Relaxed point defects in Al2As2MgTe2Zn (Pmc21)

Each is one defect in a periodic cell, named by the atoms that it adds and removes. Nearby atoms may have rearranged, and its site needn't be the most stable one. Unless it was free, the lattice is the bulk crystal's, which may come from another functional.

S in place of one As atom (Al16As15Mg8STe16Zn8, charge -1), relaxed in r2SCAN:
64
Lattice="-8.3157 0 6.8522 8.3157 0 6.8522 0 14.9224 0" pbc="T T T"
As 2.086 12.687 2.434
As 0.04 1.201 2.475
Te -2.075 4.749 2.515
Te -0.02 8.584 2.542
As -2.09 12.698 2.455
Te 2.079 4.697 2.589
Mg 2.085 10.222 3.211
Al -2.085 2.192 3.348
Mg -2.085 10.242 3.326
Al 0.014 13.774 3.298
Al 2.161 2.166 3.447
Zn -0.007 6.094 3.387
S 2.363 2.283 5.759
As -2.166 2.375 5.773
As -4.243 13.7 5.786
As 0.05 13.738 5.779
As -6.186 2.181 5.918
As 6.283 2.227 5.936
Te -4.164 6.359 5.946
As 4.134 13.752 5.873
Te 0.056 6.3 5.956
Te 4.167 6.338 5.954
Te -6.255 10.187 5.98
Te 2.081 10.203 5.995
Te 6.221 10.188 5.998
Te -2.074 10.313 6.079
Mg -6.205 4.649 6.639
Mg 2.141 4.595 6.567
Mg 6.275 4.721 6.593
Al -4.019 1.048 6.749
Al 4.193 1.164 6.69
Mg -2.083 4.759 6.662
Zn -0.051 8.838 6.769
Zn 4.14 8.829 6.83
Zn -4.1 8.866 6.762
Al -6.261 12.732 6.824
Al 2.034 12.779 6.827
Al 6.212 12.749 6.852
Al -2.126 13.246 7.02
Al -1.049 0.651 7.11
As 4.139 1.196 9.234
As -4.126 1.161 9.309
As -0.022 1.172 9.347
Te -4.188 8.539 9.348
As 2.033 12.702 9.295
Te -2.076 4.691 9.446
Te 2.097 4.676 9.371
Te 0.012 8.539 9.353
Te 4.164 8.587 9.396
As -2.097 12.616 9.409
Mg 2.058 10.229 10.046
Mg -2.091 10.136 10.064
Al 4.124 13.774 10.115
Zn -4.157 6.083 10.236
Zn 0.025 6.071 10.217
Zn 4.154 6.087 10.233
Al -4.153 13.753 10.186
Al -0.046 13.771 10.221
Al -2.065 2.134 10.332
Al 2.079 2.149 10.303
Te 0.053 6.34 12.79
As -0.027 13.732 12.759
Al 0.054 1.142 13.622
Zn -0.006 8.827 13.674

S in place of one As atom (Al16As15Mg8STe16Zn8, atomic moments summing to 0.3 μB), relaxed in r2SCAN:
64
Lattice="-8.3157 0 6.8522 8.3157 0 6.8522 0 14.9224 0" pbc="T T T"
As 2.086 12.689 2.448
As 0.032 1.207 2.485
Te -0.018 8.578 2.531
As -2.092 12.707 2.463
Te -2.074 4.725 2.553
Te 2.082 4.705 2.597
Mg 2.073 10.217 3.211
Mg -2.086 10.234 3.269
Al 0.008 13.779 3.279
Al -2.097 2.175 3.378
Al 2.154 2.18 3.443
Zn -0.009 6.097 3.394
As -2.192 2.297 5.833
S 2.329 2.259 5.762
As -4.186 13.747 5.843
As 0.048 13.697 5.797
As -6.272 2.234 5.886
As 6.258 2.24 5.922
Te -4.145 6.35 5.946
As 4.143 13.752 5.862
Te 0.055 6.311 5.962
Te 4.174 6.335 5.953
Te -6.242 10.202 5.987
Te 2.086 10.211 5.998
Te 6.228 10.207 5.997
Te -2.087 10.261 6.045
Mg 2.143 4.598 6.553
Mg 6.277 4.727 6.624
Al -4.195 1.144 6.723
Al 4.187 1.162 6.689
Mg -6.213 4.697 6.654
Mg -2.066 4.734 6.659
Zn -4.143 8.841 6.8
Zn -0.013 8.84 6.804
Zn 4.154 8.828 6.815
Al -6.236 12.74 6.838
Al 2.077 12.762 6.86
Al 6.222 12.755 6.854
Al -2.072 12.926 6.907
Al -0.871 0.658 7.065
As 4.132 1.199 9.242
As -4.14 1.174 9.292
As -0.032 1.169 9.349
As 2.054 12.706 9.325
Te -2.075 4.698 9.438
Te 2.088 4.693 9.361
Te -4.178 8.556 9.37
Te -0.002 8.556 9.372
Te 4.16 8.581 9.382
As -2.084 12.658 9.365
Mg -2.091 10.177 10.063
Mg 2.066 10.22 10.052
Al 4.138 13.792 10.15
Zn -4.149 6.09 10.239
Zn 0.015 6.078 10.226
Zn 4.154 6.088 10.231
Al -4.156 13.766 10.167
Al -0.028 13.771 10.223
Al -2.084 2.159 10.315
Al 2.073 2.177 10.268
Te 0.043 6.353 12.793
As -0.01 13.736 12.759
Al 0.008 1.142 13.625
Zn -0.002 8.837 13.665

S in place of one As atom (Al32As31Mg16STe32Zn16, charge +1), relaxed in r2SCAN:
128
Lattice="-8.3157 0 -13.7045 -8.3157 0 13.7045 -8.3157 14.9224 0" pbc="T T T"
As -8.314 1.184 -11.226
Te -12.471 8.572 -11.18
As -14.552 12.697 -11.238
Te -10.406 4.715 -11.137
Mg -14.552 10.216 -10.499
Al -16.632 13.77 -10.392
Al -10.404 2.184 -10.283
Zn -12.484 6.094 -10.307
As -10.378 2.24 -7.812
S -6.237 2.151 -7.84
As -16.609 13.738 -7.836
As -12.497 13.738 -7.835
Te -8.304 6.318 -7.726
Te -12.479 6.357 -7.745
Te -14.554 10.202 -7.708
Te -10.397 10.211 -7.704
Mg -14.552 4.703 -7.06
Mg -10.414 4.716 -7.046
Al -12.475 1.132 -6.942
Al -8.36 1.105 -6.943
Zn -16.635 8.836 -6.87
Zn -12.471 8.837 -6.87
Al -14.553 12.724 -6.834
Al -18.717 12.752 -6.846
As -12.473 1.191 -4.398
As -8.3 1.195 -4.415
As -4.173 1.196 -4.416
As -18.713 12.71 -4.383
As -14.552 12.699 -4.375
As -10.392 12.711 -4.382
Te -14.552 4.715 -4.275
Te -10.409 4.719 -4.267
Te -6.237 4.693 -4.33
Te -16.631 8.573 -4.31
Te -12.471 8.572 -4.31
Te -8.316 8.575 -4.318
Mg -18.708 10.229 -3.642
Mg -14.551 10.218 -3.631
Mg -10.395 10.229 -3.642
Zn -8.314 6.085 -3.478
Al -20.792 13.793 -3.523
Al -16.631 13.781 -3.531
Al -12.473 13.782 -3.531
Al -14.552 2.181 -3.421
Al -10.4 2.181 -3.428
Al -6.236 2.182 -3.412
Zn -16.617 6.092 -3.436
Zn -12.489 6.092 -3.435
As -14.552 2.223 -0.95
As -10.397 2.213 -0.956
As -6.236 2.216 -0.952
As -2.076 2.212 -0.956
As -20.791 13.734 -0.971
As -16.631 13.734 -0.983
As -12.476 13.735 -0.983
As -8.315 13.734 -0.971
Te -16.625 6.339 -0.868
Te -12.481 6.339 -0.867
Te -8.308 6.344 -0.912
Te -4.167 6.343 -0.912
Te -18.71 10.206 -0.855
Te -10.396 10.207 -0.855
Te -6.237 10.207 -0.861
Te -14.554 10.203 -0.846
Mg -18.72 4.695 -0.225
Mg -14.553 4.687 -0.174
Mg -10.386 4.696 -0.225
Mg -6.238 4.695 -0.208
Al -16.622 1.133 -0.102
Al -12.482 1.133 -0.103
Al -8.319 1.13 -0.104
Al -4.155 1.13 -0.103
Zn -20.791 8.83 -0.043
Zn -16.634 8.831 -0.026
Zn -12.471 8.833 -0.026
Zn -8.314 8.831 -0.043
Al -22.869 12.742 -0.004
Al -18.71 12.747 -0.003
Al -14.553 12.747 -0.002
Al -10.397 12.747 -0.003
As -8.314 1.19 2.448
As -4.159 1.19 2.448
As -12.475 1.184 2.478
Te -16.63 8.573 2.543
Te -12.474 8.573 2.543
Te -8.317 8.572 2.524
As -18.705 12.705 2.467
As -14.552 12.71 2.468
As -10.4 12.705 2.467
Te -14.554 4.712 2.648
Te -10.385 4.716 2.568
Te -6.237 4.713 2.575
Mg -18.712 10.225 3.211
Mg -14.552 10.233 3.21
Mg -10.391 10.225 3.21
Al -20.788 13.77 3.312
Al -16.629 13.792 3.325
Al -12.475 13.792 3.325
Al -14.552 2.171 3.409
Al -10.384 2.183 3.421
Al -6.236 2.177 3.43
Zn -16.671 6.102 3.412
Zn -12.437 6.102 3.411
Zn -8.307 6.094 3.397
As -10.41 2.24 5.892
As -6.236 2.226 5.898
As -16.635 13.741 5.877
As -12.472 13.741 5.877
Te -12.485 6.317 5.978
Te -8.311 6.357 5.959
Te -14.553 10.212 5.995
Te -10.394 10.21 6
Mg -14.553 4.629 6.592
Mg -10.375 4.715 6.658
Al -12.429 1.106 6.761
Al -8.313 1.132 6.762
Zn -16.622 8.839 6.83
Zn -12.484 8.839 6.83
Al -18.706 12.753 6.858
Al -14.554 12.753 6.858
As -8.316 1.191 9.306
As -14.552 12.71 9.323
Te -10.381 4.719 9.437
Te -12.472 8.575 9.386
Mg -14.552 10.23 10.057
Zn -12.476 6.085 10.226
Al -16.628 13.793 10.182
Al -10.389 2.18 10.277

S in place of one As atom (Al16As15Mg8STe16Zn8, charge +1), relaxed in HSE06:
64
Lattice="-8.3157 0 6.8522 8.3157 0 6.8522 0 14.9224 0" pbc="T T T"
As 2.079 12.703 2.45
As -0.002 1.183 2.473
Te -0.002 8.583 2.533
As -2.083 12.712 2.457
Te -2.08 4.718 2.561
Te 2.08 4.708 2.636
Mg -2.08 10.228 3.203
Mg 2.079 10.222 3.197
Al 0.003 13.768 3.308
Al -2.087 2.195 3.405
Al 2.078 2.177 3.4
Zn -0.025 6.114 3.405
As -6.237 2.235 5.897
As -2.07 2.236 5.881
S 2.079 2.153 5.851
As 6.227 2.236 5.881
As -4.155 13.749 5.865
As 0.023 13.739 5.861
As 4.134 13.739 5.861
Te -4.177 6.346 5.956
Te 0.015 6.307 5.977
Te 4.143 6.307 5.977
Te -6.237 10.219 5.991
Te -2.066 10.217 5.988
Te 2.079 10.201 5.982
Te 6.223 10.217 5.987
Mg 2.079 4.625 6.589
Mg -2.101 4.72 6.633
Mg 6.26 4.72 6.632
Al -0.037 1.11 6.746
Al 4.194 1.11 6.746
Mg -6.237 4.704 6.679
Al -4.163 1.139 6.754
Zn -4.155 8.844 6.813
Zn 0.007 8.821 6.824
Zn 4.151 8.821 6.824
Al -6.237 12.75 6.833
Al -2.08 12.753 6.841
Al 6.237 12.753 6.841
Al 2.079 12.722 6.856
As -4.157 1.184 9.325
As 0.016 1.198 9.281
As 4.142 1.197 9.281
As -2.076 12.711 9.309
As 2.078 12.701 9.319
Te -2.078 4.718 9.414
Te 2.079 4.693 9.369
Te -4.155 8.583 9.385
Te 0 8.579 9.393
Te 4.159 8.579 9.393
Mg -2.078 10.227 10.055
Mg 2.079 10.219 10.063
Zn 0.012 6.091 10.234
Zn 4.146 6.089 10.233
Al -4.161 13.769 10.16
Al 0.003 13.785 10.162
Al 4.154 13.785 10.162
Al -2.071 2.194 10.257
Al 2.079 2.193 10.28
Zn -4.132 6.113 10.257
As -0.004 13.749 12.717
Te 0.019 6.348 12.809
Al 0.005 1.138 13.606
Zn -0.003 8.845 13.665

S in place of one As atom (Al16As15Mg8STe16Zn8, atomic moments summing to 0.3 μB), loosely relaxed in HSE06:
64
Lattice="-8.3157 0 6.8522 8.3157 0 6.8522 0 14.9224 0" pbc="T T T"
As 2.085 12.695 2.444
As 0.043 1.208 2.5
Te -0.017 8.587 2.548
As -2.095 12.702 2.456
Te -2.077 4.73 2.551
Te 2.08 4.721 2.593
Mg 2.071 10.223 3.213
Mg -2.09 10.235 3.273
Al 0.002 13.778 3.275
Al -2.099 2.179 3.364
Al 2.168 2.193 3.439
Zn -0.014 6.107 3.409
As -2.196 2.291 5.822
S 2.313 2.254 5.758
As -4.184 13.748 5.842
As 0.055 13.701 5.797
As -6.276 2.228 5.874
As 6.272 2.234 5.918
As 4.141 13.772 5.868
Te -4.149 6.345 5.954
Te 0.069 6.297 5.985
Te 4.172 6.334 5.973
Te -6.239 10.199 5.98
Te 2.077 10.206 5.994
Te 6.225 10.209 5.994
Te -2.083 10.274 6.04
Mg 2.148 4.588 6.554
Mg -6.214 4.689 6.65
Mg 6.273 4.719 6.626
Al -4.199 1.143 6.717
Al 4.184 1.183 6.681
Mg -2.062 4.729 6.658
Zn -4.133 8.846 6.798
Zn -0.024 8.835 6.799
Zn 4.15 8.829 6.83
Al -6.235 12.734 6.832
Al 6.217 12.752 6.847
Al 2.083 12.751 6.856
Al -2.07 12.926 6.898
Al -0.875 0.658 7.068
As 4.132 1.186 9.235
As -4.135 1.159 9.286
Te 2.083 4.695 9.343
As 2.049 12.71 9.321
As -0.029 1.167 9.353
Te -2.072 4.695 9.433
Te -4.182 8.563 9.376
Te 0.006 8.559 9.376
Te 4.158 8.581 9.403
As -2.082 12.655 9.352
Mg -2.089 10.178 10.063
Mg 2.071 10.225 10.05
Al 4.137 13.786 10.147
Zn -4.141 6.094 10.25
Zn 0.019 6.075 10.227
Zn 4.145 6.086 10.23
Al -4.152 13.759 10.168
Al -0.034 13.77 10.225
Al -2.085 2.16 10.31
Al 2.079 2.186 10.254
Te 0.041 6.351 12.805
As -0.01 13.737 12.763
Al 0.013 1.139 13.635
Zn -0.004 8.84 13.676

S in place of one As atom (Al16As15Mg8STe16Zn8, charge -1), relaxed in HSE06:
64
Lattice="-8.3157 0 6.8522 8.3157 0 6.8522 0 14.9224 0" pbc="T T T"
As 2.094 12.697 2.431
As 0.049 1.197 2.488
Te -2.074 4.744 2.517
As -2.088 12.689 2.451
Te 2.079 4.71 2.581
Te -0.022 8.591 2.551
Mg 2.078 10.23 3.214
Al -2.09 2.191 3.336
Mg -2.088 10.24 3.344
Al 0.014 13.767 3.298
Al 2.175 2.177 3.437
Zn -0.011 6.103 3.399
S 2.358 2.272 5.75
As -2.17 2.368 5.767
As -4.246 13.694 5.779
As 0.047 13.74 5.782
As -6.191 2.171 5.916
As 6.292 2.226 5.928
As 4.13 13.763 5.88
Te -4.174 6.35 5.952
Te 0.068 6.292 5.98
Te 4.164 6.333 5.968
Te -6.248 10.177 5.976
Te 2.074 10.199 5.995
Te 6.225 10.196 5.997
Te -2.079 10.348 6.092
Mg -6.207 4.637 6.634
Mg 2.146 4.581 6.568
Mg 6.274 4.717 6.596
Al -4.027 1.043 6.735
Al 4.197 1.176 6.686
Mg -2.084 4.755 6.661
Zn -0.071 8.844 6.762
Zn 4.142 8.83 6.835
Zn -4.084 8.869 6.757
Al -6.262 12.72 6.82
Al 2.035 12.77 6.823
Al 6.212 12.752 6.845
Al -2.134 13.273 7.03
Al -1.04 0.66 7.115
As 4.129 1.191 9.232
As -4.119 1.15 9.295
Te -4.197 8.549 9.347
As 2.024 12.713 9.292
As -0.009 1.174 9.351
Te -2.074 4.679 9.441
Te 2.089 4.679 9.358
Te 0.017 8.54 9.351
Te 4.163 8.589 9.408
As -2.096 12.599 9.399
Mg 2.062 10.234 10.043
Mg -2.092 10.128 10.062
Al 4.125 13.771 10.106
Zn -4.148 6.089 10.24
Zn 0.022 6.066 10.223
Zn 4.149 6.085 10.229
Al -4.14 13.75 10.188
Al -0.06 13.775 10.219
Al -2.062 2.128 10.324
Al 2.081 2.164 10.303
Te 0.06 6.332 12.805
As -0.023 13.738 12.759
Al 0.054 1.144 13.628
Zn -0.006 8.823 13.678
